Relaxed structures: In0.875Ga0.125As/In0.5Al0.5As0.6875Sb0.3125 on GaSb(001)

Each layer is strained to the substrate's lattice, and an alloy is one quasirandom cell.

Bulk In0.5Al0.5As0.6875Sb0.3125, strained in its (001) plane (8 Al, 11 As, 8 In and 5 Sb atoms), relaxed in r2SCAN+rVV10:
32
Lattice="8.6394 0 0 0 8.6394 0 0 0 11.8207" pbc="T T T"
Al 4.282 4.336 0.846
In 4.268 8.599 0.829
In 0.046 0.057 0.87
In 0.027 4.274 0.901
As 6.369 4.409 2.219
As 2.269 4.301 2.329
As 6.483 8.559 2.329
As 2.157 0.024 2.44
Al 6.552 6.436 3.633
Al 2.103 6.45 3.624
Al 2.184 2.196 3.7
In 6.444 2.212 3.727
As 0.025 6.353 4.985
As 0.126 2.274 5.082
Sb 4.314 6.475 5.103
As 4.182 2.196 5.16
Al 4.278 0.12 6.483
Al 0.141 4.338 6.49
In 0.046 8.609 6.451
Al 4.193 4.235 6.575
Sb 6.497 4.273 7.899
Sb 6.386 0.052 8.029
As 2.164 4.377 8.008
Sb 2.265 8.57 8.144
Al 2.294 6.324 9.554
In 6.332 6.43 9.627
In 2.18 2.278 9.668
In 6.461 2.216 9.764
Sb 0.101 6.465 11.029
As 0.022 2.183 11.179
As 4.184 6.335 11.17
As 4.297 2.274 11.287

A superlattice of the two layers (12 Al, 42 As, 3 Ga, 33 In and 6 Sb atoms), relaxed in r2SCAN:
96
Lattice="8.6394 0 0 0 8.6394 0 0 0 35.5784" pbc="T T T"
In 0.007 4.32 0.606
In 0.014 8.633 0.574
In 4.295 0.073 0.729
Ga 4.295 4.253 0.718
As 6.515 0.02 2.137
As 2.223 4.302 2.111
As 6.4 4.29 2.065
As 2.112 0.012 2.19
In 2.163 6.459 3.646
In 6.466 6.46 3.601
In 2.142 2.176 3.704
In 6.49 2.174 3.657
As 4.328 6.479 5.147
As 8.621 6.466 5.139
As 4.34 2.155 5.193
As 8.611 2.166 5.225
In 4.345 4.34 6.688
In 8.608 4.349 6.705
In 4.343 8.614 6.696
In 8.607 8.604 6.712
As 2.16 4.323 8.163
As 2.169 8.635 8.189
As 6.474 4.418 8.262
As 6.459 8.531 8.288
In 2.179 2.174 9.687
In 6.464 2.17 9.692
In 2.174 6.464 9.691
Ga 6.459 6.457 9.696
As 4.416 6.388 11.148
As 8.537 6.487 11.084
As 0.001 2.146 11.169
As 4.324 2.255 11.235
Ga 4.347 4.342 12.601
In 8.619 4.338 12.621
In 4.346 8.618 12.618
In 8.614 8.616 12.665
As 2.274 4.342 13.998
As 6.372 4.327 14.052
As 2.187 8.627 14.126
As 6.454 8.637 14.187
In 2.229 2.202 15.582
In 6.421 2.204 15.631
In 2.211 6.445 15.602
In 6.436 6.44 15.647
As 0.016 2.181 17.035
As 0.022 6.469 17.07
As 4.315 2.257 17.238
As 4.304 6.384 17.219
In 0.023 0.021 18.556
In 0.034 4.309 18.574
Al 4.307 4.335 18.617
In 4.315 8.626 18.661
As 6.405 4.401 19.972
As 2.257 4.309 20.052
As 6.529 8.57 20.125
As 2.129 0.023 20.165
Al 2.17 2.199 21.439
Al 6.571 6.429 21.396
Al 2.099 6.454 21.368
In 6.481 2.222 21.505
As 0.037 6.351 22.756
As 4.183 2.2 22.899
As 0.147 2.279 22.87
Sb 4.316 6.473 22.851
Al 4.281 0.123 24.235
In 0.052 8.606 24.229
Al 4.193 4.233 24.333
Al 0.15 4.344 24.268
Sb 6.497 4.272 25.673
Sb 6.382 0.056 25.801
As 2.171 4.378 25.782
Sb 2.278 8.569 25.915
Al 2.295 6.323 27.331
In 2.178 2.279 27.447
In 6.328 6.431 27.406
In 6.462 2.217 27.55
Sb 0.105 6.471 28.816
As 0.026 2.176 28.973
As 4.177 6.328 28.951
As 4.291 2.285 29.073
In 4.253 8.598 30.415
In 0.061 0.054 30.505
In 0.027 4.276 30.512
Al 4.272 4.341 30.471
As 6.369 4.413 31.837
As 6.453 8.552 31.908
As 2.254 4.303 31.97
As 2.188 0.026 32.083
Al 6.536 6.456 33.24
In 6.409 2.19 33.318
Al 2.094 6.451 33.279
Al 2.203 2.201 33.367
As 8.628 6.46 34.594
As 0.08 2.173 34.65
Sb 4.321 6.397 34.747
As 4.215 2.257 34.832
